Relaxed structures: P63/mmc MoSe2(0001) on I41/amd ScPO4(100)

4 cells of MoSe2(0001) on 1 of ScPO4(100), with [1-100] along [001]; the film is strained by +1.1% and −0.9% in the plane and +0.2% along its normal. The learned potential PET-MAD placed the film on the substrate, for up to three pairs of terminations. DFT then relaxed up to 6 Å on each side of the interface, with the rest of the substrate held and the rest of the film rigid, and the same atoms of each slab alone.

The interface (16 Mo, 48 O, 12 P, 12 Sc and 32 Se atoms), relaxed in r2SCAN+rVV10:
120
Lattice="5.7973 0 0 0 6.5622 0 0 0 57.6" pbc="T T F"
O 5.401 0 6.614
O 4.744 3.28 6.612
O 3.33 1.168 7.686
O 1.02 2.113 7.685
P 5.794 3.281 7.698
O 1.019 4.45 7.683
O 3.327 5.394 7.682
P 4.351 6.561 7.7
Sc 2.99 3.281 7.859
Sc 1.358 6.561 7.857
O 4.89 3.282 8.982
O 5.255 6.56 8.982
O 2.434 3.282 9.885
O 1.911 6.561 9.885
P 2.894 0 11.071
Sc 5.777 0.001 11.059
O 3.864 1.189 11.07
O 0.482 2.093 11.07
P 1.454 3.281 11.072
Sc 4.371 3.283 11.058
O 0.483 4.469 11.072
O 3.865 5.374 11.072
O 1.927 0 12.257
O 2.421 3.281 12.257
O 5.32 0 13.166
O 4.825 3.281 13.166
Sc 1.449 0 14.352
P 4.348 0 14.352
O 3.376 1.186 14.352
O 0.972 2.095 14.352
P 0 3.281 14.352
Sc 2.899 3.281 14.352
O 0.972 4.467 14.352
O 3.376 5.376 14.352
O 5.32 0 15.538
O 4.825 3.281 15.538
O 1.927 0 16.447
O 2.421 3.281 16.447
Sc 0 0 17.633
P 2.899 0 17.633
O 3.871 1.186 17.633
O 0.477 2.095 17.633
P 1.449 3.281 17.633
Sc 4.348 3.281 17.633
O 0.477 4.467 17.633
O 3.871 5.376 17.633
O 1.927 0 18.819
O 2.421 3.281 18.819
O 5.32 0 19.728
O 4.825 3.281 19.728
Sc 1.461 0 20.92
P 4.348 0 20.914
O 3.377 1.19 20.914
O 0.965 2.092 20.92
Sc 2.879 3.281 20.924
P 5.789 3.281 20.921
O 0.965 4.471 20.92
O 3.377 5.373 20.914
O 5.331 0 22.102
O 4.803 3.282 22.106
O 1.978 0.001 22.992
O 2.35 3.282 23
Sc 0.065 0.001 24.143
Sc 4.258 3.282 24.161
P 2.888 0.001 24.262
O 3.907 1.171 24.28
O 0.417 2.113 24.288
P 1.437 3.282 24.268
O 0.417 4.452 24.288
O 3.907 5.394 24.281
O 1.845 0.002 25.357
O 2.476 3.282 25.367
Se 4.321 0.004 27.896
Se 1.394 1.652 27.926
Se 4.335 3.286 27.904
Se 1.394 4.919 27.926
Mo 3.334 1.646 29.549
Mo 3.334 4.925 29.549
Mo 0.438 0.004 29.574
Mo 0.44 3.286 29.585
Se 4.3 0.005 31.209
Se 1.419 1.642 31.227
Se 4.297 3.286 31.214
Se 1.419 4.93 31.227
Se 0.431 0.005 34.417
Se 3.33 1.645 34.417
Se 0.431 3.286 34.417
Se 3.33 4.926 34.417
Mo 4.303 0.005 36.076
Mo 1.404 1.645 36.076
Mo 4.303 3.286 36.076
Mo 1.404 4.926 36.076
Se 0.43 0.005 37.735
Se 3.329 1.646 37.735
Se 0.43 3.286 37.735
Se 3.329 4.927 37.735
Se 4.303 0.005 40.99
Se 1.404 1.646 40.99
Se 4.303 3.287 40.99
Se 1.404 4.927 40.99
Mo 0.431 0.005 42.648
Mo 3.33 1.645 42.648
Mo 0.431 3.286 42.648
Mo 3.33 4.926 42.648
Se 4.303 0.004 44.306
Se 1.405 1.645 44.306
Se 4.303 3.285 44.306
Se 1.405 4.926 44.306
Se 0.424 0.005 47.602
Se 3.322 1.646 47.602
Se 0.424 3.287 47.602
Se 3.322 4.927 47.602
Mo 4.295 0.006 49.25
Mo 1.397 1.647 49.25
Mo 4.295 3.287 49.25
Mo 1.397 4.928 49.25
Se 0.425 0.007 50.903
Se 3.323 1.648 50.903
Se 0.425 3.288 50.903
Se 3.323 4.929 50.903

The strained slab of P63/mmc MoSe2(0001) alone (16 Mo and 32 Se atoms), relaxed in r2SCAN+rVV10:
48
Lattice="5.7973 0 0 0 6.5622 0 0 0 38.4" pbc="T T F"
Se 4.256 0.02 7.678
Se 1.357 1.66 7.678
Se 4.256 3.301 7.678
Se 1.357 4.941 7.678
Mo 0.384 0.02 9.332
Mo 3.283 1.66 9.332
Mo 0.384 3.301 9.332
Mo 3.283 4.941 9.332
Se 4.256 0.02 10.988
Se 1.357 1.66 10.988
Se 4.256 3.301 10.988
Se 1.357 4.941 10.988
Se 0.367 0.002 14.256
Se 3.266 1.643 14.256
Se 0.367 3.284 14.256
Se 3.266 4.924 14.256
Mo 4.238 0.002 15.915
Mo 1.339 1.643 15.915
Mo 4.238 3.283 15.915
Mo 1.339 4.924 15.915
Se 0.366 0.003 17.573
Se 3.265 1.643 17.573
Se 0.366 3.284 17.573
Se 3.265 4.924 17.573
Se 4.238 0.003 20.829
Se 1.339 1.644 20.829
Se 4.238 3.284 20.829
Se 1.339 4.925 20.829
Mo 0.367 0.002 22.486
Mo 3.265 1.643 22.486
Mo 0.367 3.283 22.486
Mo 3.265 4.924 22.486
Se 4.239 0.002 24.145
Se 1.34 1.642 24.145
Se 4.239 3.283 24.145
Se 1.34 4.923 24.145
Se 0.359 0.003 27.441
Se 3.258 1.644 27.441
Se 0.359 3.284 27.441
Se 3.258 4.925 27.441
Mo 4.231 0.004 29.088
Mo 1.332 1.644 29.088
Mo 4.231 3.285 29.088
Mo 1.332 4.925 29.088
Se 0.36 0.005 30.742
Se 3.259 1.645 30.742
Se 0.36 3.286 30.742
Se 3.259 4.926 30.742
